Relaxed structures from a DFT study of Bi on Si's site at the 90° Shockley partial in Si (Fd-3m)

They can include metastable forms and reference structures, such as a clean host or a free molecule. Learned potentials proposed many of the starting structures, and made any amorphous part.

The defect in the dipole's cell (BiSi575, charge +1), relaxed in r2SCAN:
576
Lattice="18.8602 -18.9094 0.0129 21.0645 18.9094 -0.0214 0 0 15.3992" pbc="T T T"
Si 19.646 -16.149 0.019
Si 21.833 -15.346 0.019
Si 15.081 -12.992 0.017
Si 21.741 -12.989 0.014
Si 17.301 -12.197 0.017
Si 23.925 -12.161 0.013
Si 10.553 -9.854 0.019
Si 17.267 -9.833 0.014
Si 23.9 -9.82 0.009
Si 19.492 -9.05 0.012
Si 19.521 -6.691 0.012
Si 26.127 -6.703 0.002
Si 8.26 -5.875 0.012
Si 15.072 -5.893 0.006
Si 21.749 -5.903 0.009
Si 28.34 -5.939 0.024
Si 28.384 -3.596 0.035
Si 15.167 -3.528 0.005
Si 21.851 -3.545 0.009
Si 3.681 -2.753 0.021
Si 17.44 -2.756 0.006
Si 24.086 -2.758 0.002
Si 17.733 -0.407 0.015
Si 1.085 0.398 0.031
Si 19.97 0.396 -0.003
Si 20.24 2.746 0.012
Si 34.059 2.703 0.039
Si 7.341 2.792 0.001
Si 13.742 2.895 0.017
Si 22.482 3.546 0.021
Si 15.951 3.605 0.008
Si 36.258 3.554 0.016
Si 29.374 5.839 0.024
Si 16.015 5.939 0.01
Si 22.612 5.905 0.005
Si 18.225 6.71 0.004
Si 24.857 6.684 0.01
Si 31.618 6.655 0.006
Si 11.645 9.061 -0.009
Si 18.249 9.056 0.006
Si 24.89 9.053 0.004
Si 13.85 9.822 0.025
Si 20.456 9.85 -0.001
Si 27.12 9.852 0.028
Si 20.424 12.205 -0.003
Si 27.1 12.223 0.007
Si 16.025 12.932 -0.008
Si 22.631 12.997 -0.004
Si 22.539 15.356 -0.006
Si 18.112 16.13 -0.008
Si 3.35 -0.395 0.082
Si 7.631 0.43 0.072
Si 29.33 3.437 0.101
Si 13.83 12.155 0.059
Si 30.601 -2.882 0.169
Si 13.348 0.613 0.264
Si 31.146 -0.651 0.698
Si 11.134 0.618 1.255
Si 33.354 -0.619 1.675
Si 11.72 -3.42 1.806
Si 10.577 2.869 1.76
Si 18.54 -15.341 1.948
Si 18.429 -12.985 1.94
Si 25.026 -12.958 1.923
Si 13.905 -12.251 1.939
Si 20.635 -12.195 1.937
Si 13.897 -9.858 1.931
Si 20.601 -9.84 1.934
Si 27.188 -9.821 1.908
Si 16.137 -9.059 1.94
Si 29.406 -9.099 1.927
Si 9.433 -9.034 1.944
Si 22.809 -9.042 1.935
Si 29.403 -6.781 1.934
Si 16.168 -6.683 1.942
Si 22.836 -6.692 1.933
Si 9.437 -6.63 1.931
Si 18.416 -5.906 1.938
Si 25.051 -5.912 1.927
Si 11.689 -5.819 1.87
Si 25.14 -3.56 1.929
Si 18.517 -3.543 1.941
Si 33.757 -2.91 1.935
Si 20.769 -2.753 1.931
Si 14.057 -2.699 1.909
Si 21.042 -0.401 1.914
Si 27.612 -0.434 1.885
Si 23.313 0.388 1.865
Si 37.718 0.402 1.919
Si 23.615 2.738 1.918
Si 4.08 2.763 1.934
Si 16.958 2.755 1.94
Si 32.744 3.389 1.935
Si 19.182 3.547 1.938
Si 25.911 3.492 1.916
Si 6.23 3.61 1.905
Si 12.71 3.731 1.921
Si 32.729 5.804 1.924
Si 19.294 5.902 1.93
Si 25.989 5.869 1.919
Si 12.734 6.037 1.931
Si 14.949 6.737 1.934
Si 21.518 6.7 1.929
Si 8.344 6.767 1.863
Si 28.268 9.037 1.938
Si 14.955 9.063 1.945
Si 21.554 9.06 1.928
Si 17.154 9.844 1.931
Si 23.778 9.85 1.927
Si 17.121 12.186 1.931
Si 23.756 12.215 1.925
Si 19.311 12.987 1.924
Si 25.976 13.019 1.931
Si 19.217 15.337 1.918
Si 21.401 16.144 1.918
Si 21.088 18.502 1.929
Si 16.345 -16.146 1.951
Si 31.598 -6.026 2.026
Si 4.834 -3.526 1.951
Si 27.357 -2.791 1.959
Si 7.058 -2.701 1.957
Si 14.527 -0.372 2.01
Si 4.482 0.417 2.001
Si 16.744 0.401 1.962
Si 28.249 6.635 1.96
Si 31.585 -3.705 2.099
Si 6.794 -0.335 2.108
Si 30.394 2.64 2.062
Si 29.809 0.332 2.329
Si 11.232 -0.34 3.462
Si 34.262 0.333 3.685
Si 9.469 3.684 3.695
Si 26.091 -9.071 3.84
Si 12.779 -9.027 3.847
Si 12.794 -6.628 3.825
Si 24.074 -2.762 3.848
Si 10.659 -2.646 3.754
Si 24.292 -0.408 3.823
Si 36.573 -0.419 3.788
Si 1.108 0.407 3.848
Si 26.51 0.366 3.774
Si 33.998 2.701 3.83
Si 13.679 2.783 3.828
Si 22.519 3.541 3.843
Si 36.221 3.534 3.837
Si 22.627 5.905 3.846
Si 9.451 6.008 3.765
Si 24.874 6.686 3.842
Si 24.91 9.062 3.844
Si 20.414 12.195 3.849
Si 27.147 12.258 3.846
Si 22.62 12.988 3.847
Si 22.522 15.344 3.842
Si 18.113 16.143 3.841
Si 19.66 -16.144 3.871
Si 21.842 -15.339 3.871
Si 15.072 -13.009 3.859
Si 21.738 -12.99 3.863
Si 17.294 -12.211 3.862
Si 23.93 -12.193 3.858
Si 10.551 -9.866 3.863
Si 23.893 -9.851 3.856
Si 17.266 -9.846 3.859
Si 19.491 -9.059 3.858
Si 19.522 -6.7 3.857
Si 26.094 -6.744 3.85
Si 28.309 -6.045 3.855
Si 15.056 -5.868 3.864
Si 21.747 -5.906 3.856
Si 8.323 -5.798 3.864
Si 28.332 -3.739 3.864
Si 21.848 -3.551 3.852
Si 34.825 -3.618 3.886
Si 15.127 -3.491 3.87
Si 8.311 -3.383 3.854
Si 3.655 -2.759 3.865
Si 17.421 -2.743 3.867
Si 3.338 -0.401 3.871
Si 17.72 -0.394 3.922
Si 13.428 0.426 3.901
Si 19.991 0.396 3.871
Si 20.267 2.747 3.854
Si 26.983 2.694 3.875
Si 7.296 2.895 3.857
Si 15.894 3.555 3.857
Si 29.359 5.824 3.913
Si 15.991 5.906 3.86
Si 31.611 6.638 3.854
Si 18.206 6.689 3.853
Si 11.643 6.771 3.853
Si 18.237 9.038 3.852
Si 11.639 9.09 3.86
Si 13.859 9.807 3.879
Si 20.444 9.84 3.852
Si 27.149 9.865 3.854
Si 13.848 12.126 3.912
Si 16.023 12.949 3.865
Si 30.467 -2.88 4.026
Si 29.32 3.425 3.986
Si 7.704 0.605 4.124
Si 29.908 -0.629 4.532
Si 9.907 0.609 5.124
Si 27.693 -0.622 5.518
Si 10.444 2.853 5.629
Si 11.71 -3.431 5.739
Si 33.419 -0.436 5.716
Si 37.704 0.394 5.706
Si 8.358 6.747 5.715
Si 21.108 18.51 5.744
Si 16.316 -16.155 5.782
Si 18.52 -15.353 5.791
Si 18.418 -12.995 5.79
Si 25.025 -12.944 5.797
Si 13.947 -12.203 5.782
Si 20.626 -12.206 5.789
Si 20.59 -9.851 5.786
Si 13.919 -9.827 5.769
Si 27.196 -9.83 5.76
Si 22.798 -9.06 5.78
Si 29.401 -9.069 5.795
Si 9.431 -9.041 5.787
Si 16.154 -9.045 5.781
Si 16.182 -6.678 5.778
Si 22.817 -6.715 5.782
Si 29.399 -6.747 5.802
Si 9.435 -6.64 5.785
Si 31.606 -6.014 5.842
Si 18.427 -5.905 5.781
Si 25.028 -5.947 5.775
Si 11.682 -5.828 5.763
Si 25.088 -3.612 5.777
Si 4.819 -3.543 5.779
Si 18.531 -3.547 5.779
Si 27.298 -2.904 5.768
Si 20.781 -2.753 5.778
Si 33.708 -2.8 5.786
Si 7.029 -2.704 5.771
Si 14.017 -2.694 5.818
Si 21.06 -0.403 5.789
Si 4.32 0.411 5.823
Si 16.584 0.407 5.844
Si 23.298 0.401 5.769
Si 16.946 2.749 5.782
Si 4.084 2.775 5.785
Si 23.592 2.751 5.778
Si 19.178 3.54 5.77
Si 25.866 3.529 5.774
Si 32.868 3.51 5.783
Si 6.24 3.632 5.802
Si 12.656 3.584 5.755
Si 12.703 5.929 5.763
Si 19.292 5.898 5.775
Si 25.972 5.895 5.777
Si 32.792 5.883 5.77
Si 14.915 6.693 5.786
Si 21.519 6.691 5.77
Si 28.226 6.671 5.804
Si 14.938 9.032 5.802
Si 21.554 9.051 5.772
Si 28.259 9.058 5.785
Si 17.145 9.814 5.778
Si 23.778 9.838 5.769
Si 17.124 12.154 5.775
Si 23.751 12.203 5.767
Si 19.307 12.987 5.773
Si 25.969 13.004 5.765
Si 19.22 15.343 5.768
Si 21.406 16.147 5.768
Si 31.587 -3.694 5.891
Si 6.528 -0.37 5.884
Si 14.262 -0.333 5.947
Si 30.643 2.676 5.869
Si 31.232 0.365 6.171
Si 9.815 -0.37 7.309
Si 26.768 0.322 7.529
Si 10.41 -2.677 7.596
Si 24.445 -0.416 7.636
Si 34.526 0.366 7.602
Si 9.466 3.677 7.588
Si 9.443 5.999 7.642
Si 19.646 -16.148 7.719
Si 21.833 -15.346 7.72
Si 15.08 -12.992 7.711
Si 21.741 -12.989 7.714
Si 17.3 -12.197 7.716
Si 23.925 -12.161 7.713
Si 10.553 -9.855 7.713
Si 17.267 -9.833 7.712
Si 23.9 -9.82 7.708
Si 19.492 -9.05 7.711
Si 12.79 -9.047 7.696
Si 26.108 -9.041 7.685
Si 12.816 -6.661 7.674
Si 19.521 -6.691 7.711
Si 26.128 -6.703 7.699
Si 8.26 -5.875 7.707
Si 15.072 -5.894 7.704
Si 21.749 -5.903 7.708
Si 28.341 -5.939 7.722
Si 28.385 -3.595 7.728
Si 34.812 -3.637 7.686
Si 8.187 -3.503 7.698
Si 15.167 -3.528 7.703
Si 21.85 -3.545 7.708
Si 3.681 -2.753 7.72
Si 17.44 -2.756 7.703
Si 24.086 -2.758 7.699
Si 17.733 -0.407 7.711
Si 36.734 -0.414 7.663
Si 1.085 0.398 7.731
Si 19.969 0.396 7.69
Si 20.24 2.746 7.699
Si 27.018 2.682 7.655
Si 34.052 2.705 7.694
Si 7.342 2.793 7.702
Si 13.742 2.895 7.716
Si 29.326 3.438 7.702
Si 22.482 3.547 7.688
Si 15.951 3.605 7.706
Si 36.251 3.554 7.697
Si 29.371 5.839 7.711
Si 16.015 5.939 7.71
Si 22.61 5.905 7.701
Si 11.647 6.74 7.684
Si 18.225 6.71 7.702
Si 24.855 6.686 7.698
Si 31.617 6.653 7.69
Si 11.645 9.061 7.692
Si 18.249 9.055 7.705
Si 24.89 9.054 7.7
Si 13.85 9.823 7.727
Si 20.456 9.85 7.698
Si 27.119 9.853 7.699
Si 20.424 12.205 7.697
Si 27.1 12.224 7.695
Si 16.023 12.937 7.69
Si 22.631 12.998 7.694
Si 22.539 15.356 7.693
Si 18.108 16.131 7.69
Si 30.604 -2.883 7.85
Si 3.35 -0.395 7.782
Si 7.631 0.43 7.772
Si 13.829 12.156 7.76
Si 13.348 0.613 7.963
Si 31.151 -0.647 8.343
Si 11.135 0.618 8.954
Si 33.348 -0.613 9.36
Si 11.721 -3.417 9.505
Si 10.579 2.869 9.46
Si 16.334 -16.147 9.641
Si 18.533 -15.343 9.645
Si 18.428 -12.987 9.638
Si 25.026 -12.958 9.623
Si 13.908 -12.25 9.636
Si 20.634 -12.196 9.637
Si 13.898 -9.856 9.628
Si 20.6 -9.841 9.633
Si 27.189 -9.82 9.607
Si 16.138 -9.059 9.638
Si 29.406 -9.097 9.627
Si 9.436 -9.025 9.636
Si 22.808 -9.043 9.634
Si 29.403 -6.778 9.634
Si 16.168 -6.683 9.64
Si 22.835 -6.693 9.632
Si 9.438 -6.623 9.628
Si 18.415 -5.908 9.637
Si 25.052 -5.914 9.625
Si 11.691 -5.815 9.567
Si 25.139 -3.562 9.626
Si 4.835 -3.528 9.649
Si 18.515 -3.544 9.639
Si 33.754 -2.903 9.631
Si 20.765 -2.756 9.628
Si 14.059 -2.698 9.608
Si 21.034 -0.404 9.609
Si 27.609 -0.437 9.572
Si 23.303 0.383 9.555
Si 37.714 0.402 9.615
Si 30.491 2.549 9.554
Si 23.573 2.737 9.601
Si 4.079 2.763 9.634
Si 16.962 2.755 9.636
Si 32.788 3.39 9.608
Si 19.186 3.547 9.632
Si 25.852 3.505 9.561
Si 6.229 3.61 9.605
Si 12.712 3.73 9.622
Si 32.729 5.809 9.608
Si 19.294 5.901 9.628
Si 25.975 5.882 9.619
Si 12.735 6.037 9.631
Si 14.95 6.738 9.635
Si 21.517 6.7 9.626
Si 28.227 6.684 9.614
Si 8.344 6.768 9.562
Si 14.955 9.064 9.646
Si 21.554 9.06 9.626
Si 28.26 9.075 9.621
Si 17.154 9.845 9.629
Si 23.778 9.852 9.623
Si 17.121 12.187 9.627
Si 23.756 12.216 9.623
Si 19.311 12.987 9.623
Si 25.978 13.017 9.625
Si 19.216 15.337 9.615
Si 21.4 16.144 9.616
Si 21.086 18.502 9.627
Si 31.596 -6.015 9.724
Si 27.359 -2.796 9.656
Si 7.059 -2.702 9.656
Si 14.529 -0.371 9.709
Si 4.481 0.417 9.701
Si 16.746 0.402 9.66
Si 31.58 -3.691 9.794
Si 6.794 -0.336 9.807
Si 29.824 0.293 10
Si 11.234 -0.339 11.162
Si 34.257 0.323 11.381
Si 9.469 3.684 11.395
Si 26.092 -9.069 11.539
Si 12.796 -9.007 11.546
Si 12.801 -6.613 11.524
Si 24.057 -2.788 11.547
Si 10.66 -2.645 11.454
Si 24.246 -0.442 11.52
Si 36.573 -0.421 11.485
Si 26.464 0.291 11.467
Si 1.106 0.406 11.547
Si 34.003 2.689 11.527
Si 13.683 2.783 11.528
Si 22.509 3.544 11.544
Si 36.222 3.532 11.536
Si 22.62 5.907 11.546
Si 9.451 6.008 11.464
Si 24.864 6.694 11.541
Si 31.658 6.687 11.549
Si 24.907 9.07 11.544
Si 20.415 12.195 11.548
Si 27.146 12.265 11.546
Si 22.621 12.988 11.546
Si 22.521 15.344 11.541
Si 18.114 16.142 11.539
Si 19.654 -16.145 11.569
Si 21.838 -15.34 11.571
Si 15.069 -13.011 11.558
Si 21.738 -12.99 11.562
Si 17.293 -12.213 11.561
Si 23.929 -12.193 11.558
Si 10.568 -9.826 11.561
Si 17.264 -9.849 11.559
Si 23.893 -9.85 11.556
Si 19.489 -9.063 11.558
Si 19.517 -6.705 11.557
Si 26.096 -6.742 11.55
Si 28.312 -6.041 11.555
Si 15.062 -5.861 11.564
Si 21.741 -5.915 11.556
Si 8.324 -5.796 11.564
Si 28.335 -3.732 11.565
Si 21.833 -3.564 11.551
Si 34.826 -3.62 11.58
Si 15.13 -3.486 11.569
Si 8.312 -3.382 11.554
Si 3.656 -2.762 11.564
Si 17.423 -2.74 11.566
Si 3.337 -0.403 11.571
Si 17.721 -0.392 11.621
Si 13.43 0.427 11.601
Si 19.991 0.396 11.571
Si 26.694 2.621 11.562
Si 20.261 2.748 11.554
Si 7.296 2.895 11.557
Si 15.899 3.554 11.557
Si 15.992 5.905 11.559
Si 29.362 6.087 11.6
Si 18.207 6.688 11.552
Si 11.643 6.772 11.552
Si 18.238 9.038 11.55
Si 11.64 9.091 11.559
Si 13.858 9.813 11.579
Si 20.445 9.839 11.551
Si 27.145 9.874 11.554
Si 13.844 12.134 11.612
Si 16.023 12.949 11.562
Si 30.469 -2.868 11.729
Bi 29.294 3.417 11.724
Si 7.705 0.605 11.824
Si 29.907 -0.612 12.239
Si 9.908 0.609 12.824
Si 27.69 -0.616 13.227
Si 10.445 2.853 13.328
Si 11.711 -3.428 13.439
Si 33.446 -0.457 13.423
Si 37.701 0.393 13.407
Si 8.358 6.748 13.414
Si 21.107 18.51 13.444
Si 16.31 -16.157 13.488
Si 18.516 -15.355 13.492
Si 18.417 -12.997 13.49
Si 25.025 -12.943 13.496
Si 13.952 -12.199 13.484
Si 20.626 -12.207 13.488
Si 20.59 -9.851 13.486
Si 13.921 -9.822 13.471
Si 27.196 -9.829 13.46
Si 22.798 -9.061 13.48
Si 29.401 -9.067 13.494
Si 9.434 -9.033 13.493
Si 16.157 -9.044 13.482
Si 16.182 -6.677 13.479
Si 22.817 -6.715 13.482
Si 29.399 -6.745 13.503
Si 9.436 -6.633 13.487
Si 31.604 -6.005 13.544
Si 18.427 -5.905 13.481
Si 25.029 -5.947 13.476
Si 11.685 -5.824 13.464
Si 25.088 -3.611 13.479
Si 4.819 -3.545 13.48
Si 18.529 -3.547 13.48
Si 27.301 -2.902 13.471
Si 20.778 -2.755 13.48
Si 33.718 -2.815 13.489
Si 7.029 -2.704 13.471
Si 14.019 -2.692 13.518
Si 21.053 -0.405 13.492
Si 4.32 0.41 13.522
Si 16.587 0.408 13.545
Si 23.291 0.396 13.475
Si 16.949 2.749 13.484
Si 23.553 2.75 13.495
Si 4.083 2.774 13.483
Si 19.182 3.54 13.477
Si 25.813 3.538 13.522
Si 32.935 3.523 13.507
Si 6.239 3.632 13.5
Si 12.658 3.584 13.454
Si 12.703 5.928 13.462
Si 19.292 5.898 13.477
Si 25.962 5.906 13.474
Si 32.793 5.896 13.483
Si 14.916 6.694 13.485
Si 21.519 6.691 13.474
Si 28.209 6.715 13.543
Si 14.938 9.033 13.5
Si 21.554 9.051 13.473
Si 28.251 9.093 13.501
Si 17.146 9.814 13.477
Si 23.778 9.839 13.473
Si 17.124 12.154 13.473
Si 23.751 12.204 13.469
Si 19.308 12.986 13.472
Si 25.97 13.001 13.471
Si 19.22 15.343 13.467
Si 21.407 16.147 13.467
Si 31.585 -3.682 13.6
Si 6.528 -0.371 13.584
Si 14.264 -0.332 13.647
Si 30.794 2.604 13.82
Si 31.264 0.293 13.915
Si 9.814 -0.37 15.009
Si 26.767 0.323 15.241
Si 10.41 -2.677 15.297
Si 24.444 -0.416 15.341
Si 34.53 0.362 15.314
Si 9.465 3.677 15.287
Si 9.442 5.999 15.341
Si 12.79 -9.046 15.398
Si 26.108 -9.041 15.386
Si 12.816 -6.661 15.375
Si 34.819 -3.645 15.392
Si 8.187 -3.503 15.399
Si 36.738 -0.415 15.368
Si 27.02 2.681 15.368
Si 11.647 6.739 15.382
